Relaxed surfaces of RbSr3Nb8O16 (P21/m)

Miller indices refer to the conventional cell with roughly a = 5.1 Å, b = 5.9 Å, c = 25.9 Å, beta = 90.1°. A slab's termination, or an adsorbate's site, needn't be the most stable one. Unless it was free, the lattice is the bulk crystal's, which may come from another functional.

A (001) slab (16 Nb, 32 O, 2 Rb and 6 Sr atoms), relaxed in r2SCAN:
56
Lattice="5.1054 0 0 0 5.8953 0 0 0 41.6432" pbc="T T F"
Rb 0.886 1.474 8.2
O 2.606 1.474 10.196
O 0.067 2.953 10.217
O 2.603 4.422 10.232
O 0.067 5.89 10.217
Nb 1.771 0.001 11.438
Nb 4.311 1.474 11.41
Nb 1.771 2.947 11.438
Nb 4.297 4.422 11.432
O 2.617 1.474 12.694
O 2.626 4.422 12.722
O 0.045 0.019 12.755
O 0.045 2.929 12.755
Sr 1.014 4.422 14.498
Sr 4.094 1.474 14.602
O 2.491 1.474 16.395
O 5.058 2.974 16.375
O 2.493 4.422 16.434
O 5.058 5.869 16.375
Nb 3.341 0 17.692
Nb 0.803 1.474 17.657
Nb 3.341 2.948 17.692
Nb 0.803 4.422 17.726
O 5.058 0.026 19.012
O 2.494 1.474 18.952
O 5.058 2.922 19.012
O 2.49 4.422 18.991
Sr 4.094 4.422 20.776
Sr 1.013 1.474 20.867
O 0.048 2.974 22.631
O 0.048 5.869 22.631
O 2.617 1.474 22.652
O 2.613 4.422 22.692
Nb 4.303 1.474 23.917
Nb 1.766 0 23.951
Nb 1.766 2.948 23.951
Nb 4.304 4.422 23.987
O 2.614 1.474 25.209
O 2.616 4.422 25.248
O 0.049 0.026 25.268
O 0.049 2.922 25.268
Sr 1.013 4.422 27.041
Sr 4.093 1.474 27.145
O 2.48 1.474 28.921
O 5.062 2.966 28.889
O 2.49 4.422 28.949
O 5.062 5.877 28.889
Nb 0.81 1.474 30.211
Nb 3.336 2.949 30.205
Nb 0.796 4.422 30.233
Nb 3.336 5.894 30.205
O 5.04 0.006 31.426
O 2.504 1.474 31.411
O 5.04 2.942 31.426
O 2.501 4.422 31.447
Rb 4.221 4.422 33.444

A (12-1) slab (80 Nb, 160 O, 10 Rb and 30 Sr atoms), relaxed in r2SCAN:
280
Lattice="11.7905 0 0 -4.422 25.9272 0 0 0 29.6837" pbc="T T F"
Nb 0.011 9.625 8.013
Nb 2.968 9.632 7.995
Nb 8.86 9.627 7.991
Nb 5.925 9.679 7.981
Sr 5.683 6.279 8.547
O -1.464 10.89 8.598
O 1.498 10.926 8.56
O 4.428 10.94 8.595
O 7.401 10.898 8.641
O 7.367 8.302 8.687
O 4.46 8.394 8.698
O 1.499 8.417 8.797
O 10.338 8.374 8.753
Sr 11.58 0.387 9.053
Nb -1.427 22.949 9.257
Nb 7.435 22.932 9.259
Nb 1.54 22.991 9.254
Nb 4.467 22.975 9.254
Rb 2.704 13.34 9.373
O 1.403 4.534 9.484
O 10.277 4.593 9.54
O 7.305 4.812 9.538
O 4.353 4.759 9.597
O 7.298 2.246 9.716
O -2.917 24.392 9.749
O 1.408 1.989 9.81
O 10.253 2.057 9.846
O 4.378 2.209 9.772
Sr 9.039 6.572 9.835
Sr 1.286 19.634 9.759
O 0.059 24.322 9.84
O 5.959 24.326 9.835
O 3.015 24.293 9.902
O 2.983 21.661 10.034
Rb 7.277 13.35 10.056
O 0.065 21.744 10.1
O 5.954 21.751 10.103
O -2.88 21.793 10.157
Nb -0.058 3.424 10.396
Nb 2.892 3.484 10.36
Nb 5.836 3.515 10.389
Nb 8.79 3.45 10.361
Nb 4.442 9.797 10.449
Sr 3.137 0.342 10.497
Nb 7.382 9.749 10.47
Nb -1.442 9.787 10.461
Nb 1.497 9.834 10.459
Sr 1.315 6.575 10.614
O -2.983 17.915 10.794
O 5.852 17.982 10.766
O -0.026 18.105 10.783
O 2.904 18.168 10.767
O 5.862 15.51 11.049
O -0.026 15.623 10.96
O 2.897 15.607 10.988
O 8.815 15.508 11.149
Sr 4.628 19.955 11.133
Sr 7.216 0.482 11.247
O 0.023 11.075 11.193
O 2.979 11.091 11.197
O 5.927 11.055 11.174
O 8.854 11.061 11.165
O 2.952 8.541 11.357
O 5.902 8.545 11.362
O 8.873 8.526 11.413
O 0.039 8.589 11.357
Nb -1.447 16.808 11.546
Nb 4.372 16.821 11.608
Nb 7.271 16.766 11.557
Nb 1.451 16.882 11.631
Nb 0.058 23.209 11.701
Nb 2.993 23.155 11.728
Nb 5.955 23.221 11.699
Nb -2.904 23.277 11.716
O -0.026 4.905 11.927
O 2.883 4.915 11.945
O 8.795 4.929 11.91
Rb -1.306 13.351 11.865
Sr -3.081 19.969 11.895
O 5.838 4.873 11.984
O 2.898 2.32 12.174
O 8.784 2.342 12.194
O -0.057 2.393 12.222
O 5.864 2.351 12.179
Sr 4.48 6.844 12.41
O 1.542 24.533 12.393
O -1.413 24.614 12.436
O 4.444 24.59 12.382
O 7.411 24.602 12.412
O -1.449 22.011 12.647
O 7.438 22.066 12.646
O 1.516 22.005 12.675
O 4.484 21.997 12.699
Nb 1.421 3.715 12.917
Nb 4.376 3.668 12.917
Nb 7.316 3.709 12.917
Nb 10.273 3.755 12.906
Sr 10.393 0.554 13.036
Nb 0.032 9.979 12.984
Nb 2.963 9.979 12.998
Nb 5.914 9.986 12.976
Nb 8.879 10.01 12.981
Rb 2.817 13.556 12.958
O 4.397 18.392 13.135
O 1.424 18.328 13.188
O 7.384 18.349 13.151
O -1.528 18.372 13.163
O -1.556 15.901 13.419
O 1.439 15.863 13.447
O 7.383 15.929 13.449
Sr 8.69 6.845 13.464
O 4.404 15.893 13.454
O -1.436 11.28 13.745
O 1.489 11.282 13.714
O 4.446 11.303 13.697
O 7.397 11.285 13.702
Sr 0.085 20.285 13.666
O 7.392 8.807 13.922
O -1.462 8.734 13.951
O 1.517 8.786 13.951
O 4.449 8.757 13.992
Sr 2.793 0.739 14.089
Nb 5.893 17.229 14.143
Rb 6.109 13.639 14.213
Nb -0.045 17.15 14.159
Nb 2.909 17.187 14.157
Nb 8.81 17.219 14.228
Nb -1.431 23.443 14.247
Nb 1.529 23.473 14.233
Nb 4.464 23.506 14.239
Nb 7.423 23.475 14.233
O 4.364 5.183 14.449
O 1.425 5.125 14.493
O 7.316 5.158 14.488
O 10.285 5.194 14.501
O 1.419 2.594 14.743
O 7.321 2.628 14.739
O 10.261 2.562 14.71
Sr 4.275 20.311 14.716
O 4.39 2.56 14.764
O -2.9 24.807 14.945
O 3.002 24.841 14.94
O 0.031 24.876 14.919
Sr 0.146 7.125 14.967
O 5.95 24.874 14.974
O 5.927 22.242 15.182
O -2.895 22.277 15.196
O 0.057 22.253 15.234
O 2.996 22.311 15.191
Nb -0.043 3.929 15.444
Nb 5.852 3.992 15.437
Nb 2.892 3.963 15.451
Nb 8.788 3.96 15.451
Nb -1.472 10.207 15.541
Nb 1.512 10.248 15.527
Nb 7.402 10.216 15.456
Nb 4.466 10.286 15.525
Rb -1.688 13.797 15.471
Sr 6.051 0.769 15.595
O 2.904 18.649 15.733
O -0.028 18.678 15.691
O 5.883 18.701 15.733
O -2.97 18.628 15.761
O 5.857 16.155 15.939
Sr 4.337 7.151 16.018
O -0.025 16.133 15.987
O 2.932 16.154 15.97
O 8.814 16.15 15.982
O 0.017 11.542 16.229
O 8.829 11.506 16.235
O 2.982 11.573 16.236
Sr 7.522 20.591 16.22
O 5.978 11.535 16.265
O 0.024 9.044 16.548
O 2.997 9.108 16.495
O 5.95 9.063 16.521
O 8.828 9.086 16.533
Sr 10.24 0.954 16.648
Rb 1.604 13.88 16.726
Nb -1.493 17.45 16.708
Nb 7.333 17.426 16.702
Nb 1.458 17.456 16.686
Nb 4.39 17.457 16.699
Nb -2.895 23.726 16.767
Nb 3 23.721 16.766
Nb 5.939 23.681 16.778
Nb 0.045 23.767 16.767
O -0.063 5.438 16.985
O 2.905 5.43 17.008
O 5.87 5.424 17.037
O 8.774 5.369 17.038
O 5.835 2.821 17.247
O -0.023 2.845 17.302
O 8.801 2.834 17.272
O 2.88 2.902 17.29
Sr -0.059 20.591 17.274
O 4.478 25.042 17.461
O -1.443 25.084 17.505
O 1.523 25.115 17.51
O 7.428 25.093 17.489
O 1.538 22.521 17.739
O -1.417 22.563 17.699
Sr 7.502 7.466 17.789
Rb 5.727 14.084 17.819
O 4.447 22.531 17.757
O 7.416 22.506 17.773
Nb 4.363 4.226 17.983
Nb 7.326 4.159 17.967
Nb 10.257 4.215 17.984
Nb 1.428 4.28 17.956
Nb 0.049 10.615 18.076
Nb 2.97 10.554 18.053
Nb 5.868 10.628 18.138
Nb 8.94 10.669 18.127
O 4.382 18.847 18.326
O -1.48 18.891 18.322
O 1.469 18.894 18.327
O 7.339 18.909 18.271
Sr 1.628 1.027 18.437
O 7.397 11.928 18.535
O 1.442 16.344 18.487
O -1.506 16.38 18.51
O 4.398 16.36 18.491
O 7.358 16.374 18.518
Sr -0.207 7.48 18.55
O -1.441 11.926 18.635
O 1.524 11.828 18.696
O 4.447 11.813 18.724
O 1.517 9.268 18.917
O 4.447 9.331 18.901
O -1.431 9.453 18.917
O 7.404 9.52 18.89
Sr 3.107 20.861 19.069
Sr 5.706 1.167 19.187
Nb -0.021 17.638 19.234
Nb 2.924 17.602 19.225
Nb 5.863 17.648 19.222
Nb -2.961 17.686 19.213
Nb -1.415 23.921 19.294
Nb 1.529 23.951 19.324
Nb 4.479 24.011 19.288
Nb 7.422 23.985 19.322
O 7.301 5.642 19.526
O 4.356 5.691 19.584
O 10.258 5.684 19.58
O 1.438 5.774 19.65
Rb 8.935 14.086 19.628
O 1.406 3.143 19.782
O 4.362 3.113 19.843
O 10.252 3.109 19.849
Sr 7.173 20.864 19.849
O 5.959 25.378 19.837
O 7.338 3.043 19.935
Sr 3.136 7.802 19.924
O 0.043 25.227 19.912
O 3.013 25.447 19.874
O -2.877 25.189 19.968
O -2.884 22.623 20.146
O 0.068 22.676 20.087
O 5.935 22.842 20.144
O 3.018 22.902 20.199
Rb 1.717 14.096 20.311
Nb 2.881 4.444 20.429
Nb -0.046 4.46 20.43
Nb 5.848 4.487 20.427
Nb 8.776 4.504 20.425
Sr 9.054 1.121 20.631
O 2.922 19.019 20.886
O 5.873 19.062 20.93
O 8.81 16.537 21.043
O -0.039 19.041 20.986
O -2.946 19.133 20.996
O -0.007 16.496 21.089
O 2.923 16.51 21.124
O 5.885 16.546 21.085
Sr -1.262 21.157 21.137
Nb -1.504 17.757 21.703
Nb 1.453 17.803 21.689
Nb 4.41 17.81 21.671
Nb 7.351 17.808 21.693

A (120) slab (64 Nb, 128 O, 8 Rb and 24 Sr atoms), relaxed in r2SCAN:
224
Lattice="11.7905 0 0 -0.0007 25.8012 0 0 0 25.3403" pbc="T T F"
Nb 0.033 9.342 7.894
Nb 2.971 9.358 7.889
Nb 5.954 9.416 7.883
Nb 8.868 9.379 7.885
Rb 11.559 13.135 7.982
Nb 0.048 22.578 8.002
Nb 2.972 22.593 8.003
Nb 8.868 22.636 8
Nb 5.943 22.651 8.003
Sr 11.582 0.16 8.147
Sr 5.698 6.007 8.124
Sr 5.688 19.262 8.193
O 7.385 8 8.488
O 4.476 8.078 8.507
O 1.504 10.64 8.528
O 1.511 8.099 8.625
O 10.346 8.077 8.573
O 4.45 10.604 8.578
O 7.415 10.595 8.641
O 10.355 10.615 8.555
O 1.49 23.991 8.62
O 4.471 21.326 8.725
O 7.387 21.259 8.654
O 10.35 21.338 8.737
O 4.455 23.911 8.705
O 10.364 23.923 8.69
O 1.519 21.364 8.806
O 7.414 23.888 8.772
O 7.316 1.939 9.017
O 1.421 4.234 8.991
O 10.292 4.282 9.045
O 1.416 1.676 9.083
O 10.267 1.73 9.146
O 4.397 1.891 9.072
O 4.371 4.442 9.113
O 7.318 4.499 9.058
O 4.392 15.239 9.145
O 7.314 15.262 9.095
O 1.418 17.516 9.128
O 1.426 15.066 9.233
O 10.264 17.519 9.154
O 4.38 17.725 9.221
O 7.304 17.78 9.152
O 10.27 15.056 9.281
Sr 9.038 6.227 9.518
Rb 3.189 12.879 9.627
Sr 9.036 19.471 9.636
Sr 3.133 25.771 9.578
Nb 11.749 3.049 9.798
Nb 2.91 3.112 9.767
Nb 5.853 3.141 9.798
Nb 8.805 3.079 9.768
Nb 8.778 16.297 9.839
Nb 11.759 16.284 9.841
Nb 2.932 16.358 9.845
Nb 5.85 16.408 9.888
Sr 1.323 6.161 10.312
Nb 4.462 9.335 10.349
Sr 7.209 0.046 10.377
Nb 7.393 9.323 10.38
Nb 1.507 9.408 10.357
Nb 10.353 9.376 10.359
Rb 7.161 12.926 10.422
Sr 1.321 19.428 10.461
Nb 4.461 22.631 10.459
Nb 7.396 22.587 10.481
Nb 1.5 22.706 10.482
Nb 10.356 22.663 10.457
O 2.957 8.03 11.165
O 5.931 8.042 11.19
O 8.888 8.049 11.238
O 0.036 8.111 11.16
O 5.919 10.549 11.184
O 0.03 10.604 11.183
O 3.005 10.567 11.21
O 8.861 10.59 11.171
O 2.952 21.35 11.295
O 0.04 21.426 11.298
O 5.926 21.352 11.319
O 5.935 23.891 11.266
O 0.028 23.969 11.286
O 2.998 23.965 11.33
O 8.847 23.97 11.262
O 8.813 4.426 11.443
O 8.894 21.353 11.355
O 2.917 1.799 11.471
O 5.885 1.842 11.484
O 8.795 1.832 11.503
O 11.751 1.872 11.531
O 2.902 4.393 11.474
O 5.853 4.355 11.502
O 11.782 4.383 11.452
O 8.823 17.728 11.541
O 2.891 15.197 11.593
O 5.875 15.188 11.592
O 8.817 15.222 11.614
O 2.892 17.711 11.578
O 5.851 17.662 11.597
O 11.767 17.686 11.57
O 11.755 15.23 11.652
Rb 10.44 12.88 12.016
Sr 4.512 6.286 12.088
Sr 10.401 25.766 12.118
Sr 4.51 19.561 12.174
Nb 1.439 3.117 12.336
Nb 4.394 3.077 12.326
Nb 7.333 3.13 12.336
Nb 10.289 3.171 12.325
Nb 4.379 16.386 12.432
Nb 7.335 16.441 12.434
Nb 1.429 16.44 12.466
Nb 10.3 16.472 12.451
Nb 2.964 9.329 12.889
Nb 0.045 9.361 12.874
Nb 5.929 9.36 12.906
Nb 8.885 9.415 12.908
Nb 2.975 22.631 13.016
Nb 0.035 22.685 13.004
Nb 5.931 22.672 13.004
Nb 8.87 22.725 13.014
Sr 2.863 0.035 13.223
Sr 8.754 6.24 13.167
Rb 2.824 12.921 13.324
Sr 8.752 19.515 13.252
O 7.413 8.139 13.743
O 1.509 10.571 13.688
O 4.447 10.579 13.727
O 7.389 10.613 13.748
O 10.373 10.604 13.748
O 1.497 8.116 13.77
O 4.441 8.073 13.799
O 10.372 8.091 13.762
O 7.411 21.447 13.838
O 1.513 23.929 13.81
O 4.469 23.969 13.838
O 1.481 21.419 13.888
O 4.451 21.376 13.897
O 10.362 21.408 13.867
O 7.378 23.959 13.857
O 10.347 24.003 13.87
O 10.266 1.837 14.01
O 1.434 4.375 14.042
O 4.37 4.448 13.986
O 7.338 4.449 14.021
O 10.312 4.451 14.045
O 1.445 1.832 14.055
O 4.417 1.831 14.079
O 7.329 1.91 14.074
O 10.259 15.234 14.131
O 4.376 17.752 14.102
O 1.444 15.197 14.157
O 4.403 15.211 14.169
O 7.345 15.252 14.156
O 1.437 17.69 14.18
O 7.332 17.759 14.151
O 10.306 17.772 14.175
Nb 2.908 3.139 14.883
Nb 11.764 3.096 14.859
Nb 5.868 3.214 14.859
Nb 8.803 3.171 14.882
Sr 0.152 6.373 14.879
Rb 6.103 12.875 14.918
Nb 2.911 16.425 14.981
Nb 11.757 16.393 14.983
Nb 5.871 16.479 14.96
Nb 8.802 16.466 14.991
Sr 0.151 19.641 15.028
Sr 6.055 25.756 14.963
Nb 7.414 9.393 15.452
Nb 10.332 9.443 15.496
Nb 1.505 9.518 15.499
Nb 4.486 9.504 15.501
Nb 7.411 22.66 15.542
Nb 1.515 22.752 15.542
Nb 4.459 22.722 15.572
Nb 10.354 22.689 15.573
Sr 4.228 6.33 15.704
Rb 10.075 12.922 15.713
Sr 10.131 0.03 15.763
Sr 4.225 19.574 15.822
O 8.883 8.076 16.119
O 0.048 10.735 16.107
O 2.994 10.745 16.059
O 5.96 8.021 16.188
O 0.056 8.285 16.213
O 3 8.282 16.187
O 5.949 10.54 16.245
O 8.872 10.562 16.196
O 8.893 21.359 16.227
O 2.997 24.071 16.194
O 5.946 21.302 16.282
O 2.972 21.52 16.295
O 0.052 21.567 16.349
O 5.948 23.863 16.323
O 8.867 23.91 16.268
O 0.058 24.125 16.257
O 11.745 4.438 16.535
O 2.9 1.878 16.65
O 5.85 1.913 16.568
O 8.809 1.891 16.636
O 2.914 4.463 16.603
O 8.792 4.475 16.616
O 11.774 1.81 16.721
O 5.877 4.542 16.686
O 5.849 15.206 16.699
O 11.753 17.702 16.715
O 2.909 15.186 16.786
O 8.814 15.197 16.762
O 11.76 15.161 16.812
O 2.918 17.724 16.767
O 8.788 17.723 16.833
O 5.879 17.802 16.852
Sr 7.576 6.539 17.147
Sr 7.566 19.794 17.217
Sr 1.682 25.641 17.194
Nb 7.321 3.15 17.337
Nb 1.426 3.223 17.338
Nb 4.396 3.166 17.34
Nb 10.292 3.208 17.337
Rb 1.705 12.666 17.358
Nb 1.441 16.459 17.446
Nb 4.396 16.423 17.455
Nb 7.31 16.385 17.457
Nb 10.292 16.443 17.452

A (100) slab (32 Nb, 64 O, 4 Rb and 12 Sr atoms), relaxed in r2SCAN:
112
Lattice="5.8953 0 0 0 25.8012 0 0 0 27.6877" pbc="T T F"
Nb 0.001 3.121 8.105
Nb 2.946 3.121 8.105
Nb 2.96 16.473 8.088
Nb 5.883 16.473 8.088
O 1.474 15.23 8.713
O 4.422 15.218 8.739
O 4.422 1.832 8.817
O 1.474 1.855 8.789
O 1.474 4.403 8.824
O 4.422 4.38 8.794
O 1.474 17.747 8.78
O 4.422 17.729 8.764
Rb 4.422 12.738 10.162
Sr 1.474 6.403 10.295
Sr 1.474 19.666 10.309
Sr 4.422 25.68 10.291
Nb 1.474 3.085 10.531
Nb 4.422 3.149 10.531
Nb 1.474 16.415 10.542
Nb 4.422 16.468 10.536
O 2.949 8.001 11.335
O 5.894 8.001 11.335
O 0.01 10.562 11.313
O 2.938 10.562 11.313
O 2.954 21.363 11.325
O 5.889 21.363 11.325
O 0.006 24.009 11.319
O 2.942 24.009 11.319
O 2.985 1.788 11.368
O 5.858 1.788 11.368
O 0.035 4.429 11.373
O 2.913 4.429 11.373
O 2.964 15.215 11.368
O 5.879 15.215 11.368
O 0.037 17.779 11.357
O 2.911 17.779 11.357
Nb 1.474 9.354 12.047
Nb 4.422 9.411 12.021
Nb 1.474 22.648 12.067
Nb 4.422 22.716 12.067
Sr 1.474 0.035 12.317
Sr 4.422 6.231 12.322
Sr 4.422 19.499 12.344
Rb 1.474 12.92 12.383
Nb 0 3.113 13.082
Nb 2.948 3.113 13.082
Nb 0.005 16.444 13.088
Nb 2.942 16.444 13.088
O 4.422 10.585 13.745
O 1.474 8.081 13.751
O 4.422 8.116 13.755
O 1.474 10.559 13.757
O 1.474 21.42 13.755
O 4.422 21.46 13.759
O 1.474 23.92 13.758
O 4.422 23.961 13.751
O 1.474 1.84 13.936
O 4.422 1.881 13.929
O 1.474 4.342 13.929
O 4.422 4.382 13.933
O 1.474 15.217 13.943
O 4.422 15.243 13.931
O 1.474 17.685 13.933
O 4.422 17.72 13.937
Nb 2.953 9.357 14.599
Nb 5.89 9.357 14.599
Nb 0 22.688 14.606
Nb 2.947 22.688 14.606
Sr 1.474 6.302 15.344
Rb 4.422 12.881 15.304
Sr 1.474 19.57 15.366
Sr 4.422 25.766 15.37
Nb 1.474 3.086 15.621
Nb 4.422 3.154 15.621
Nb 4.422 16.447 15.641
Nb 1.474 16.391 15.666
O 2.984 8.022 16.33
O 5.859 8.022 16.33
O 0.016 10.586 16.32
O 2.931 10.586 16.32
O 2.983 21.372 16.315
O 5.86 21.372 16.315
O 0.037 24.013 16.319
O 2.91 24.013 16.319
O 2.954 1.792 16.368
O 5.889 1.792 16.368
O 0.006 4.438 16.363
O 2.941 4.438 16.363
O 2.957 15.24 16.374
O 5.886 15.24 16.374
O 0.001 17.8 16.353
O 2.947 17.8 16.353
Nb 4.422 9.386 17.145
Nb 1.474 9.333 17.151
Nb 1.474 22.652 17.156
Nb 4.422 22.716 17.156
Sr 1.474 0.121 17.397
Sr 4.422 6.135 17.379
Sr 4.422 19.398 17.393
Rb 1.474 13.063 17.526
O 1.474 8.072 18.924
O 4.422 8.054 18.907
O 1.474 10.583 18.949
O 1.474 21.421 18.894
O 4.422 21.398 18.864
O 4.422 23.946 18.899
O 1.474 23.97 18.87
O 4.422 10.571 18.975
Nb 0.012 9.328 19.599
Nb 2.936 9.328 19.599
Nb 2.949 22.68 19.582
Nb 5.894 22.68 19.582

A (121) slab (80 Nb, 160 O, 10 Rb and 30 Sr atoms), relaxed in r2SCAN with the first 102 atoms held:
280
Lattice="11.7905 0 0 4.4207 25.9271 0 0 0 28.8366" pbc="T T F"
O 5.841 0.796 12.057
O 8.789 0.813 12.089
O 11.763 0.791 12.102
O 2.896 0.853 12.092
O 2.894 3.397 12.344
O 8.791 3.358 12.34
O 11.737 3.419 12.317
O 5.867 3.415 12.362
Rb 10.153 11.936 12.398
O 5.926 7.026 12.625
O 3.008 7.092 12.644
O 8.901 7.056 12.642
Sr 6.035 24.801 12.64
O 11.847 7.022 12.669
O 8.893 9.536 12.892
O 2.999 9.568 12.894
O 5.96 9.556 12.909
O 11.835 9.559 12.874
Sr 4.279 18.454 13.031
Nb 4.368 2.023 13.064
Nb 7.328 1.989 13.053
Nb 10.263 2.023 13.064
Nb 1.433 2.059 13.06
Nb 7.423 21.643 13.232
Nb 10.358 21.607 13.236
Nb 13.318 21.643 13.232
Nb 4.462 21.676 13.243
Sr 7.511 5.212 13.266
O 2.897 14.129 13.405
O 5.83 14.11 13.387
O 8.791 14.098 13.402
O 11.746 14.106 13.423
O 11.734 16.644 13.628
O 2.889 16.61 13.655
O 5.864 16.639 13.671
O 8.782 16.574 13.652
Sr 10.176 24.792 13.656
Rb 13.428 11.729 13.898
O 5.923 20.251 13.935
O 11.844 20.246 13.979
O 8.896 20.269 13.952
O 14.79 20.308 13.957
O 8.894 22.812 14.205
O 5.949 22.87 14.239
O 11.818 22.874 14.194
O 14.792 22.852 14.207
Sr 11.652 5.012 14.264
Nb 4.365 15.239 14.381
Nb 7.316 15.206 14.368
Nb 10.254 15.24 14.369
Nb 13.225 15.266 14.366
Nb 5.935 8.148 14.471
Nb 3.004 8.175 14.456
Nb 8.906 8.174 14.467
Nb 11.844 8.208 14.469
O 1.42 0.544 14.598
O 7.341 0.54 14.642
O 4.367 0.562 14.63
O 10.265 0.602 14.632
Sr 7.507 18.402 14.573
O 4.37 3.106 14.88
O 10.263 3.145 14.885
O 1.446 3.163 14.902
O 7.315 3.168 14.857
Rb 5.731 11.685 14.939
O 1.505 6.775 15.165
O 4.48 6.804 15.182
O 7.426 6.77 15.209
O 10.377 6.84 15.184
Sr 13.404 24.549 15.18
O 4.472 9.285 15.432
O 7.413 9.308 15.414
O 10.368 9.317 15.434
O 13.329 9.305 15.449
Nb 2.906 1.738 15.594
Nb 5.841 1.771 15.604
Nb 8.802 1.807 15.6
Nb 11.737 1.771 15.604
Sr 11.648 18.202 15.571
Sr 3.09 4.96 15.806
Nb 5.936 21.356 15.776
Nb 8.897 21.392 15.773
Nb 11.831 21.425 15.783
Nb 14.792 21.392 15.773
O 4.37 13.846 15.943
O 10.266 13.878 15.945
O 13.199 13.858 15.928
O 7.324 13.855 15.963
O 4.361 16.323 16.193
O 7.312 16.392 16.168
O 10.258 16.359 16.195
O 13.233 16.388 16.211
Sr 5.755 24.541 16.197
Rb 9.006 11.478 16.438
O 4.474 20.018 16.492
O 7.423 19.995 16.52
O 13.292 19.999 16.475
O 10.368 20.057 16.497
O 4.472 22.561 16.745
O 7.397 22.623 16.735
O 10.371 22.601 16.747
O 13.318 22.618 16.779
Sr 13.054 18.781 7.961
Nb 4.472 22.132 8.249
Nb 7.441 22.077 8.243
Nb 10.368 22.086 8.243
O 2.871 14.674 8.343
Nb 13.339 22.143 8.252
Rb 10.285 12.341 8.421
O 8.803 14.521 8.449
O 11.736 14.637 8.462
O 5.808 14.437 8.633
Sr 7.159 25.435 8.647
O 5.809 16.882 8.684
O 8.759 16.965 8.658
O 14.66 17.179 8.7
O 14.776 20.692 8.742
O 11.74 17.118 8.766
O 11.866 20.749 8.849
O 5.958 20.756 8.837
O 8.916 20.786 8.905
O 8.877 23.41 8.997
O 5.969 23.335 9.09
O 11.852 23.327 9.076
O 14.813 23.289 9.144
Sr 8.647 5.325 9.214
Nb 4.318 15.591 9.185
Nb 7.371 15.572 9.175
Nb 10.277 15.731 9.261
Nb 13.19 15.742 9.293
Sr 4.627 18.778 9.445
Nb 2.997 8.632 9.486
Nb 5.946 8.65 9.478
Nb 8.91 8.712 9.478
Nb 11.845 8.675 9.471
Rb 2.781 12.304 9.621
O 1.416 1.008 9.718
O 4.36 0.959 9.677
O 7.319 1.144 9.69
O 10.249 1.165 9.658
O 1.422 3.536 9.926
O 4.354 3.52 9.89
O 10.258 3.715 9.948
O 10.343 7.257 9.943
O 7.313 3.661 9.976
O 1.526 7.309 10.044
O 7.447 7.319 10.003
O 4.485 7.333 10.092
Sr 10.502 25.114 10.069
O 4.468 9.861 10.234
Sr 8.674 18.674 10.243
O 7.427 9.843 10.282
O 10.385 9.85 10.327
O 13.311 9.835 10.274
Nb 2.889 2.246 10.532
Nb 11.74 2.241 10.507
Nb 5.844 2.302 10.513
Nb 8.784 2.29 10.539
Sr 11.968 5.381 10.7
Nb 14.788 21.819 10.713
Nb 5.958 21.883 10.692
Nb 8.892 21.934 10.722
Nb 11.854 21.878 10.692
O 10.242 14.358 10.848
O 13.229 14.348 10.857
O 4.396 14.39 10.868
O 7.283 14.398 10.882
Sr 14.609 25.094 10.878
O 7.285 16.82 11.07
O 13.204 16.81 11.125
O 4.396 16.862 11.087
O 10.249 16.869 11.116
Rb 6.048 12.045 11.263
O 4.486 20.491 11.431
O 10.342 20.518 11.386
O 13.314 20.513 11.421
O 7.439 20.567 11.403
Sr 4.29 5.245 11.486
O 13.336 23.042 11.635
O 4.454 23.097 11.634
O 7.424 23.094 11.659
O 10.378 23.11 11.683
Nb 11.733 15.45 11.83
Nb 2.893 15.5 11.834
Nb 8.776 15.498 11.842
Nb 1.535 8.422 11.949
Nb 7.423 8.417 11.934
Nb 10.36 8.392 11.948
Nb 5.857 15.525 11.883
Nb 4.476 8.464 11.955
Sr 11.88 18.629 11.995
Sr 7.28 4.785 16.841
Nb 2.893 14.951 16.881
Nb 5.834 14.992 16.888
Nb 8.799 15.022 16.888
Nb 11.737 14.997 16.903
Nb 1.512 7.889 16.953
Nb 4.476 7.914 17.003
Nb 10.383 7.916 16.995
Nb 7.427 7.964 17.007
O 2.915 0.317 17.203
O 8.781 0.304 17.153
O 11.735 0.321 17.177
O 5.824 0.372 17.201
O 11.721 2.847 17.434
O 2.883 2.923 17.406
O 5.845 2.901 17.416
Sr 14.869 18.169 17.351
O 8.817 2.896 17.45
Rb 13.111 11.369 17.573
O 8.911 6.545 17.72
O 2.973 6.552 17.749
O 5.956 6.604 17.712
O 11.874 6.594 17.767
O 2.973 9.024 17.969
O 11.877 9.016 17.955
O 5.931 9.066 17.979
O 8.917 9.056 17.988
Sr 8.971 24.247 17.959
Nb 1.411 1.531 18.144
Nb 7.306 1.536 18.145
Nb 10.268 1.48 18.115
Nb 4.372 1.595 18.124
Sr 7.191 18.033 18.136
Nb 10.375 21.124 18.298
Nb 13.316 21.112 18.323
Nb 4.48 21.168 18.305
Nb 7.419 21.174 18.33
O 8.775 13.565 18.51
Sr 10.485 4.741 18.594
O 2.901 13.553 18.602
O 5.848 13.579 18.563
O 11.732 13.571 18.555
O 2.884 16.081 18.744
O 5.843 16.105 18.793
O 11.712 16.095 18.833
Sr 13.078 24.227 18.767
O 8.817 16.157 18.894
O 8.901 19.699 18.889
O 11.846 19.753 18.86
O 5.947 19.878 18.91
O 14.806 19.894 18.946
O 11.84 22.271 19.147
O 5.952 22.406 19.119
Rb 4.588 11.11 19.215
O 8.911 22.249 19.178
O 14.799 22.455 19.16
Sr 2.742 4.637 19.392
Nb 7.314 14.739 19.365
Nb 10.249 14.702 19.358
Nb 4.372 14.782 19.35
Nb 13.213 14.765 19.359
Nb 5.97 7.672 19.544
Nb 8.882 7.683 19.575
Sr 10.513 18.09 19.623
O 1.4 0.079 19.747
O 4.346 0.125 19.693
Nb 3.051 7.824 19.651
Nb 11.788 7.842 19.662
O 10.282 0.004 19.839
O 7.307 0.087 19.76
O 10.243 2.629 19.932
O 1.411 2.658 19.999
O 7.293 2.665 19.988
O 4.384 2.722 20.094
O 4.499 6.235 20.136
O 7.419 6.296 20.07
O 10.4 6.449 20.179
O 1.559 6.532 20.153
O 1.56 8.977 20.203
Sr 4.631 23.906 20.19
O 7.423 8.777 20.374
O 10.356 8.893 20.388
Rb 8.875 11.073 20.415
O 4.498 8.74 20.494
Nb 2.897 1.283 20.588
Nb 5.82 1.272 20.584
Nb 8.791 1.328 20.594
Nb 11.718 1.337 20.594
Sr 6.106 4.633 20.876
